Relaxed structures from a DFT study of Ga on Ru's site at the prismatic ⟨a⟩ edge dislocation in Ru (P63/mmc)

They can include metastable forms and reference structures, such as a clean host or a free molecule. Learned potentials proposed many of the starting structures, and made any amorphous part.

The defect in the dipole's cell (GaRu647), relaxed in PBEsol with the first 420 atoms held:
648
Lattice="36.5623 0 0 1.2785 27.9945 0 0 0 8.4954" pbc="T T T"
Ru 16.396 1.511 0.001
Ru 13.59 1.647 0.001
Ru 35.95 1.571 0.001
Ru 2.203 1.706 0.001
Ru 5.069 1.844 0.001
Ru 10.767 1.772 0.001
Ru 7.897 1.909 0.001
Ru 20.654 3.629 0.001
Ru 17.89 3.741 0.001
Ru 31.65 3.666 0.001
Ru 34.426 3.784 0.001
Ru 0.657 3.914 0.001
Ru 15.121 3.865 0.001
Ru 12.313 3.998 0.001
Ru 3.474 4.056 0.001
Ru 9.509 4.143 0.001
Ru 6.395 4.243 0.001
Ru 22.066 5.915 0.001
Ru 24.777 5.869 0.001
Ru 27.488 5.876 0.001
Ru 30.207 5.932 0.001
Ru 19.352 6 0.001
Ru 32.933 6.026 0.001
Ru 16.627 6.112 0.001
Ru 35.669 6.143 0.001
Ru 13.882 6.231 0.001
Ru 1.887 6.271 0.001
Ru 4.671 6.44 0
Ru 8.126 6.424 0.002
Ru 11.076 6.373 0.001
Ru 23.445 8.224 0.001
Ru 26.122 8.202 0.002
Ru 28.802 8.229 0.001
Ru 20.774 8.295 0.001
Ru 31.477 8.304 0.001
Ru 18.115 8.397 0.001
Ru 34.137 8.417 0.001
Ru 15.479 8.521 0.001
Ru 36.764 8.554 0.001
Ru 2.775 8.739 0.001
Ru 12.884 8.674 0.001
Ru 5.314 8.927 0
Ru 10.343 8.872 0.001
Ru 7.816 8.973 0
Ru 24.787 10.545 0.002
Ru 27.44 10.544 0.001
Ru 22.142 10.601 0.001
Ru 30.089 10.6 0.002
Ru 19.509 10.702 0.001
Ru 32.725 10.705 0.001
Ru 16.89 10.828 0.001
Ru 35.343 10.842 0.001
Ru 1.378 11.002 0.001
Ru 14.286 10.968 0.001
Ru 11.699 11.111 0
Ru 3.963 11.15 0
Ru 9.12 11.232 0
Ru 6.54 11.268 0
Ru 20.863 13.015 0.002
Ru 18.256 13.143 0.001
Ru 33.964 13.14 0.001
Ru 15.657 13.281 0.001
Ru 36.562 13.297 0.001
Ru 2.6 13.446 0.001
Ru 13.059 13.422 0.001
Ru 10.453 13.534 0
Ru 5.211 13.555 0
Ru 7.834 13.588 0
Ru 17.01 15.596 0.001
Ru 1.245 15.732 0.001
Ru 14.404 15.726 0.001
Ru 3.868 15.844 0.001
Ru 11.784 15.834 0.001
Ru 6.508 15.903 0
Ru 9.151 15.898 0
Ru 15.769 18.034 0.001
Ru 2.503 18.141 0.001
Ru 13.133 18.141 0.001
Ru 5.159 18.216 0.001
Ru 7.822 18.243 0
Ru 10.483 18.217 0.001
Ru 14.523 20.439 0.001
Ru 3.776 20.514 0.001
Ru 11.845 20.524 0.001
Ru 6.469 20.566 0.001
Ru 9.158 20.57 0.001
Ru 15.982 22.708 0.001
Ru 2.343 22.786 0.001
Ru 13.249 22.813 0.001
Ru 5.077 22.868 0.001
Ru 7.804 22.904 0.001
Ru 10.526 22.884 0.001
Ru 3.651 25.136 0.001
Ru 14.694 25.067 0.001
Ru 6.417 25.216 0.001
Ru 9.171 25.229 0.001
Ru 11.925 25.176 0.001
Ru 16.175 27.292 0.001
Ru 2.173 27.36 0.001
Ru 13.38 27.418 0.001
Ru 4.981 27.483 0.001
Ru 10.567 27.534 0.001
Ru 7.786 27.562 0.001
Ru 14.957 0.839 2.125
Ru 0.827 0.902 2.125
Ru 3.659 1.037 2.125
Ru 12.157 0.965 2.125
Ru 6.496 1.134 2.125
Ru 9.307 1.102 2.125
Ru 19.245 2.928 2.125
Ru 16.472 3.05 2.125
Ru 33.07 2.978 2.125
Ru 35.86 3.106 2.125
Ru 2.108 3.243 2.125
Ru 13.678 3.187 2.125
Ru 10.872 3.315 2.124
Ru 4.968 3.399 2.125
Ru 7.934 3.515 2.124
Ru 23.413 5.112 2.125
Ru 26.134 5.093 2.125
Ru 28.861 5.13 2.125
Ru 20.689 5.183 2.125
Ru 31.595 5.213 2.125
Ru 17.957 5.288 2.125
Ru 34.339 5.323 2.125
Ru 0.541 5.446 2.125
Ru 15.217 5.404 2.125
Ru 12.43 5.527 2.125
Ru 3.346 5.568 2.125
Ru 6.318 5.638 2.125
Ru 9.603 5.611 2.124
Ru 24.779 7.427 2.125
Ru 27.469 7.432 2.125
Ru 22.092 7.472 2.125
Ru 30.161 7.484 2.125
Ru 19.414 7.556 2.125
Ru 32.845 7.577 2.125
Ru 16.748 7.666 2.125
Ru 35.508 7.695 2.125
Ru 1.57 7.84 2.125
Ru 14.112 7.795 2.125
Ru 4.108 8.04 2.125
Ru 6.596 8.019 2.122
Ru 11.534 7.96 2.124
Ru 9.025 8.075 2.125
Ru 23.453 9.779 2.125
Ru 26.115 9.755 2.125
Ru 28.778 9.782 2.125
Ru 20.803 9.855 2.125
Ru 31.433 9.858 2.125
Ru 18.169 9.961 2.125
Ru 34.069 9.974 2.125
Ru 15.552 10.085 2.125
Ru 36.681 10.11 2.125
Ru 12.957 10.219 2.124
Ru 2.706 10.267 2.124
Ru 5.28 10.43 2.124
Ru 10.38 10.374 2.124
Ru 7.823 10.495 2.124
Ru 24.786 12.099 2.125
Ru 22.152 12.162 2.125
Ru 19.533 12.269 2.125
Ru 32.691 12.267 2.125
Ru 16.926 12.399 2.125
Ru 35.298 12.409 2.125
Ru 14.328 12.541 2.125
Ru 1.331 12.571 2.125
Ru 3.927 12.704 2.124
Ru 11.735 12.678 2.124
Ru 6.529 12.803 2.124
Ru 9.135 12.777 2.124
Ru 18.28 14.714 2.125
Ru 15.679 14.852 2.125
Ru 36.534 14.86 2.125
Ru 2.579 14.997 2.124
Ru 13.073 14.981 2.124
Ru 5.198 15.096 2.124
Ru 7.83 15.126 2.124
Ru 10.457 15.081 2.124
Ru 17.046 17.167 2.125
Ru 1.212 17.295 2.125
Ru 14.427 17.294 2.125
Ru 3.847 17.399 2.124
Ru 11.796 17.395 2.124
Ru 6.497 17.454 2.124
Ru 9.149 17.451 2.124
Ru 15.822 19.598 2.125
Ru 2.46 19.695 2.125
Ru 13.163 19.7 2.124
Ru 5.136 19.769 2.124
Ru 7.815 19.795 2.124
Ru 10.493 19.772 2.124
Ru 14.585 21.995 2.125
Ru 3.73 22.066 2.125
Ru 6.45 22.121 2.124
Ru 9.16 22.127 2.124
Ru 11.872 22.081 2.124
Ru 2.289 24.333 2.125
Ru 16.049 24.255 2.125
Ru 5.052 24.422 2.124
Ru 10.537 24.442 2.125
Ru 13.284 24.367 2.125
Ru 7.796 24.463 2.124
Ru 17.544 26.485 2.125
Ru 14.748 26.611 2.125
Ru 37.363 26.559 2.125
Ru 3.606 26.682 2.125
Ru 11.949 26.733 2.125
Ru 6.4 26.777 2.125
Ru 9.174 26.795 2.124
Ru 16.396 1.511 4.249
Ru 13.59 1.647 4.249
Ru 35.95 1.571 4.249
Ru 2.203 1.706 4.249
Ru 5.069 1.844 4.248
Ru 10.767 1.772 4.249
Ru 7.897 1.909 4.248
Ru 20.654 3.629 4.249
Ru 17.89 3.741 4.249
Ru 31.65 3.666 4.249
Ru 34.426 3.784 4.249
Ru 0.657 3.914 4.249
Ru 15.121 3.864 4.249
Ru 12.313 3.998 4.249
Ru 3.474 4.056 4.248
Ru 9.509 4.143 4.249
Ru 6.395 4.243 4.249
Ru 22.066 5.915 4.249
Ru 24.777 5.869 4.249
Ru 27.488 5.876 4.249
Ru 30.207 5.932 4.249
Ru 19.352 6 4.249
Ru 32.933 6.026 4.249
Ru 16.627 6.112 4.249
Ru 35.669 6.143 4.249
Ru 13.882 6.231 4.248
Ru 1.887 6.271 4.248
Ru 4.671 6.439 4.248
Ru 8.126 6.424 4.25
Ru 11.076 6.373 4.249
Ru 23.445 8.224 4.249
Ru 26.122 8.202 4.249
Ru 28.802 8.229 4.249
Ru 20.774 8.295 4.249
Ru 31.477 8.304 4.249
Ru 18.115 8.397 4.249
Ru 34.137 8.417 4.249
Ru 15.479 8.521 4.249
Ru 36.764 8.554 4.249
Ru 2.775 8.739 4.248
Ru 12.884 8.674 4.248
Ru 5.314 8.927 4.248
Ru 10.343 8.872 4.249
Ru 7.816 8.973 4.247
Ru 24.787 10.545 4.249
Ru 27.44 10.544 4.249
Ru 22.142 10.601 4.249
Ru 30.089 10.6 4.249
Ru 19.509 10.702 4.249
Ru 32.725 10.705 4.249
Ru 16.89 10.828 4.249
Ru 35.343 10.842 4.249
Ru 1.378 11.002 4.248
Ru 14.286 10.968 4.249
Ru 11.699 11.111 4.248
Ru 3.963 11.15 4.248
Ru 9.12 11.232 4.248
Ru 6.54 11.268 4.248
Ru 20.863 13.015 4.249
Ru 18.256 13.143 4.249
Ru 33.964 13.14 4.249
Ru 15.657 13.281 4.249
Ru 36.562 13.297 4.249
Ru 2.6 13.446 4.248
Ru 13.059 13.422 4.248
Ru 10.453 13.534 4.248
Ru 5.211 13.555 4.248
Ru 7.834 13.588 4.248
Ru 17.01 15.596 4.249
Ru 1.245 15.732 4.248
Ru 14.404 15.726 4.248
Ru 3.868 15.844 4.248
Ru 11.784 15.834 4.248
Ru 6.508 15.903 4.248
Ru 9.151 15.898 4.248
Ru 15.769 18.034 4.249
Ru 2.503 18.141 4.248
Ru 13.133 18.141 4.248
Ru 5.159 18.216 4.248
Ru 7.822 18.243 4.248
Ru 10.483 18.217 4.248
Ru 14.523 20.439 4.248
Ru 3.776 20.514 4.248
Ru 11.845 20.524 4.248
Ru 6.469 20.566 4.248
Ru 9.158 20.57 4.248
Ru 15.982 22.708 4.249
Ru 2.343 22.786 4.249
Ru 13.249 22.813 4.248
Ru 5.077 22.868 4.248
Ru 7.804 22.904 4.248
Ru 10.526 22.884 4.248
Ru 3.651 25.136 4.249
Ru 14.694 25.067 4.249
Ru 6.417 25.216 4.248
Ru 9.171 25.229 4.248
Ru 11.925 25.176 4.248
Ru 16.175 27.292 4.249
Ru 2.173 27.36 4.249
Ru 13.38 27.418 4.249
Ru 4.981 27.483 4.249
Ru 10.567 27.534 4.248
Ru 7.786 27.562 4.248
Ru 14.957 0.839 6.372
Ru 0.827 0.902 6.372
Ru 3.659 1.037 6.372
Ru 12.157 0.965 6.373
Ru 6.496 1.134 6.372
Ru 9.307 1.102 6.372
Ru 19.245 2.928 6.373
Ru 16.472 3.05 6.373
Ru 33.07 2.978 6.373
Ru 35.86 3.106 6.372
Ru 2.108 3.243 6.372
Ru 13.678 3.187 6.373
Ru 10.872 3.315 6.372
Ru 4.968 3.399 6.372
Ru 7.934 3.515 6.372
Ru 23.413 5.112 6.373
Ru 26.134 5.093 6.373
Ru 28.861 5.13 6.373
Ru 20.689 5.183 6.373
Ru 31.595 5.213 6.373
Ru 17.957 5.288 6.373
Ru 34.339 5.323 6.372
Ru 0.541 5.446 6.372
Ru 15.217 5.404 6.373
Ru 12.43 5.527 6.373
Ru 3.346 5.568 6.373
Ru 6.318 5.638 6.373
Ru 9.602 5.611 6.372
Ru 24.779 7.427 6.373
Ru 27.469 7.432 6.373
Ru 22.092 7.472 6.373
Ru 30.161 7.484 6.373
Ru 19.414 7.556 6.373
Ru 32.845 7.577 6.372
Ru 16.748 7.666 6.373
Ru 35.508 7.695 6.373
Ru 1.57 7.84 6.373
Ru 14.112 7.795 6.372
Ru 4.108 8.04 6.372
Ru 6.596 8.019 6.37
Ru 11.534 7.96 6.372
Ru 9.025 8.075 6.372
Ru 23.453 9.779 6.373
Ru 26.115 9.755 6.373
Ru 28.778 9.782 6.373
Ru 20.803 9.855 6.373
Ru 31.433 9.858 6.373
Ru 18.169 9.961 6.373
Ru 34.069 9.974 6.373
Ru 15.552 10.085 6.372
Ru 36.681 10.11 6.372
Ru 12.957 10.219 6.372
Ru 2.706 10.267 6.372
Ru 5.28 10.43 6.371
Ru 10.38 10.374 6.372
Ru 7.823 10.495 6.371
Ru 24.786 12.099 6.373
Ru 22.152 12.162 6.373
Ru 19.533 12.269 6.373
Ru 32.691 12.267 6.373
Ru 16.926 12.399 6.372
Ru 35.298 12.409 6.372
Ru 14.328 12.541 6.372
Ru 1.331 12.571 6.372
Ru 3.927 12.704 6.372
Ru 11.735 12.678 6.372
Ru 6.529 12.803 6.371
Ru 9.135 12.777 6.371
Ru 18.28 14.714 6.372
Ru 15.679 14.852 6.372
Ru 36.534 14.86 6.372
Ru 2.579 14.997 6.372
Ru 13.073 14.981 6.372
Ru 5.198 15.096 6.371
Ru 7.83 15.126 6.372
Ru 10.457 15.081 6.371
Ru 17.046 17.167 6.372
Ru 1.212 17.295 6.372
Ru 14.427 17.294 6.372
Ru 3.847 17.399 6.372
Ru 11.796 17.395 6.372
Ru 6.497 17.454 6.372
Ru 9.149 17.451 6.372
Ru 15.822 19.598 6.372
Ru 2.46 19.695 6.372
Ru 13.163 19.7 6.372
Ru 5.136 19.769 6.372
Ru 7.815 19.795 6.372
Ru 10.493 19.772 6.372
Ru 14.585 21.995 6.372
Ru 3.73 22.066 6.372
Ru 6.45 22.121 6.372
Ru 9.16 22.127 6.372
Ru 11.872 22.081 6.372
Ru 2.289 24.333 6.372
Ru 16.049 24.255 6.372
Ru 5.052 24.422 6.372
Ru 10.537 24.442 6.372
Ru 13.284 24.367 6.372
Ru 7.796 24.463 6.372
Ru 17.544 26.485 6.372
Ru 14.748 26.611 6.372
Ru 37.363 26.559 6.372
Ru 3.606 26.682 6.372
Ru 11.949 26.733 6.372
Ru 6.4 26.777 6.372
Ru 9.174 26.795 6.372
Ru 24.763 1.208 0.001
Ru 27.537 1.223 0.001
Ru 21.979 1.27 0.001
Ru 30.333 1.312 0.001
Ru 19.189 1.385 0.001
Ru 33.134 1.436 0.001
Ru 26.142 3.536 0.001
Ru 23.401 3.554 0.001
Ru 28.886 3.574 0.001
Ru 23.48 12.918 0.002
Ru 26.107 12.872 0.001
Ru 28.738 12.901 0.002
Ru 31.357 12.999 0.001
Ru 24.806 15.223 0.002
Ru 27.409 15.194 0.002
Ru 22.205 15.322 0.001
Ru 30.012 15.285 0.002
Ru 32.608 15.425 0.001
Ru 19.611 15.456 0.001
Ru 35.202 15.588 0.001
Ru 26.127 17.53 0.002
Ru 23.566 17.633 0.002
Ru 28.668 17.562 0.002
Ru 31.235 17.726 0.002
Ru 20.985 17.776 0.001
Ru 18.388 17.91 0.001
Ru 33.822 17.883 0.001
Ru 36.432 18.025 0.001
Ru 24.929 19.931 0.001
Ru 22.413 20.045 0.001
Ru 27.383 19.982 0.002
Ru 29.845 19.964 0.001
Ru 19.829 20.201 0.001
Ru 32.378 20.151 0.001
Ru 17.19 20.328 0.001
Ru 34.993 20.302 0.001
Ru 1.093 20.423 0.001
Ru 24.291 22.373 0.001
Ga 27.489 22.443 0.002
Ru 30.628 22.407 0.002
Ru 21.509 22.475 0.001
Ru 18.718 22.59 0.001
Ru 33.377 22.551 0.001
Ru 36.159 22.675 0.001
Ru 25.883 24.557 0.002
Ru 29.011 24.601 0.001
Ru 23.07 24.688 0.001
Ru 20.246 24.81 0.001
Ru 31.81 24.751 0.001
Ru 17.467 24.945 0.001
Ru 34.643 24.888 0.001
Ru 37.427 25.02 0.001
Ru 27.435 26.844 0.001
Ru 24.627 26.909 0.001
Ru 21.776 27.031 0.001
Ru 30.257 26.952 0.001
Ru 33.107 27.088 0.001
Ru 18.978 27.159 0.001
Ru 35.919 27.227 0.001
Ru 26.15 0.435 2.122
Ru 23.361 0.477 2.124
Ru 28.954 0.516 2.124
Ru 20.555 0.58 2.124
Ru 31.762 0.633 2.124
Ru 17.761 0.705 2.125
Ru 34.576 0.769 2.125
Ru 22.012 2.824 2.125
Ru 24.769 2.771 2.125
Ru 27.521 2.783 2.126
Ru 30.288 2.859 2.125
Ru 27.429 12.095 2.126
Ru 30.069 12.153 2.125
Ru 26.104 14.41 2.124
Ru 28.727 14.44 2.125
Ru 23.486 14.465 2.125
Ru 31.339 14.547 2.125
Ru 20.879 14.575 2.125
Ru 33.939 14.699 2.125
Ru 27.403 16.728 2.123
Ru 24.824 16.77 2.124
Ru 29.981 16.837 2.126
Ru 22.244 16.889 2.124
Ru 19.653 17.028 2.125
Ru 32.563 16.993 2.125
Ru 35.16 17.153 2.125
Ru 26.132 19.025 2.13
Ru 23.603 19.131 2.123
Ru 28.642 19.055 2.133
Ru 31.178 19.241 2.125
Ru 21.059 19.324 2.125
Ru 33.742 19.439 2.125
Ru 18.461 19.474 2.125
Ru 36.365 19.582 2.125
Ru 22.842 21.624 2.133
Ru 25.811 21.557 2.147
Ru 29.155 21.556 2.122
Ru 32.05 21.711 2.134
Ru 20.055 21.766 2.124
Ru 17.309 21.882 2.125
Ru 34.821 21.856 2.124
Ru 1.004 21.972 2.125
Ru 24.418 23.851 2.126
Ru 30.449 23.915 2.127
Ru 21.619 24.004 2.126
Ru 18.814 24.129 2.125
Ru 33.272 24.084 2.128
Ru 36.072 24.212 2.125
Ru 26.008 26.109 2.129
Ru 28.876 26.146 2.126
Ru 23.171 26.228 2.128
Ru 20.341 26.35 2.125
Ru 31.716 26.284 2.128
Ru 34.55 26.423 2.125
Ru 27.494 23.814 2.163
Ru 24.766 1.206 4.249
Ru 27.534 1.22 4.249
Ru 21.98 1.271 4.249
Ru 30.333 1.313 4.249
Ru 19.189 1.385 4.249
Ru 33.133 1.436 4.249
Ru 26.142 3.537 4.249
Ru 23.4 3.556 4.249
Ru 28.888 3.575 4.249
Ru 23.479 12.918 4.249
Ru 26.106 12.871 4.249
Ru 28.739 12.899 4.249
Ru 31.358 12.998 4.249
Ru 24.804 15.223 4.249
Ru 27.409 15.195 4.249
Ru 22.204 15.321 4.249
Ru 30.013 15.286 4.249
Ru 32.608 15.425 4.249
Ru 19.611 15.455 4.249
Ru 35.201 15.587 4.249
Ru 26.124 17.506 4.249
Ru 28.664 17.549 4.25
Ru 23.564 17.628 4.249
Ru 31.235 17.721 4.249
Ru 20.985 17.778 4.249
Ru 18.387 17.91 4.249
Ru 33.821 17.886 4.249
Ru 36.432 18.025 4.249
Ru 24.925 19.922 4.247
Ru 22.41 20.038 4.249
Ru 29.838 19.957 4.249
Ru 32.376 20.147 4.249
Ru 19.829 20.201 4.249
Ru 17.191 20.328 4.249
Ru 34.993 20.302 4.249
Ru 1.093 20.422 4.249
Ru 24.345 22.388 4.249
Ru 27.515 22.397 4.248
Ru 30.552 22.417 4.249
Ru 21.499 22.473 4.248
Ru 18.72 22.59 4.249
Ru 33.387 22.551 4.249
Ru 36.156 22.675 4.249
Ru 25.942 24.531 4.249
Ru 28.972 24.594 4.249
Ru 23.076 24.682 4.249
Ru 31.802 24.741 4.249
Ru 20.249 24.812 4.249
Ru 17.466 24.945 4.248
Ru 34.641 24.89 4.249
Ru 37.428 25.02 4.249
Ru 24.613 26.917 4.249
Ru 27.437 26.866 4.249
Ru 21.777 27.031 4.249
Ru 30.27 26.962 4.249
Ru 33.104 27.088 4.249
Ru 18.978 27.159 4.249
Ru 35.92 27.227 4.249
Ru 27.369 19.99 4.251
Ru 25.811 21.556 6.348
Ru 27.491 23.813 6.334
Ru 26.15 0.435 6.376
Ru 23.361 0.477 6.374
Ru 28.954 0.515 6.374
Ru 20.556 0.58 6.373
Ru 31.762 0.633 6.373
Ru 17.761 0.705 6.372
Ru 34.576 0.769 6.372
Ru 22.012 2.824 6.373
Ru 24.769 2.771 6.372
Ru 27.521 2.783 6.372
Ru 30.288 2.86 6.373
Ru 27.429 12.095 6.373
Ru 30.069 12.153 6.373
Ru 26.104 14.41 6.374
Ru 28.727 14.44 6.373
Ru 23.486 14.465 6.373
Ru 31.339 14.547 6.373
Ru 20.879 14.575 6.373
Ru 33.939 14.699 6.373
Ru 27.403 16.728 6.375
Ru 24.824 16.769 6.374
Ru 29.981 16.837 6.373
Ru 22.244 16.889 6.373
Ru 19.653 17.028 6.373
Ru 32.563 16.993 6.373
Ru 35.16 17.153 6.373
Ru 26.132 19.025 6.368
Ru 23.604 19.131 6.374
Ru 28.642 19.055 6.367
Ru 31.178 19.241 6.373
Ru 21.059 19.324 6.373
Ru 33.743 19.439 6.372
Ru 18.461 19.474 6.373
Ru 36.365 19.582 6.373
Ru 22.842 21.624 6.364
Ru 29.155 21.557 6.376
Ru 32.05 21.711 6.364
Ru 20.055 21.766 6.374
Ru 17.309 21.882 6.372
Ru 34.821 21.856 6.373
Ru 1.004 21.972 6.372
Ru 24.419 23.851 6.37
Ru 30.45 23.914 6.372
Ru 21.619 24.004 6.37
Ru 18.814 24.129 6.372
Ru 33.272 24.084 6.37
Ru 36.072 24.212 6.373
Ru 26.008 26.109 6.369
Ru 28.876 26.146 6.371
Ru 23.171 26.228 6.369
Ru 20.341 26.35 6.372
Ru 31.716 26.284 6.37
Ru 34.55 26.423 6.373
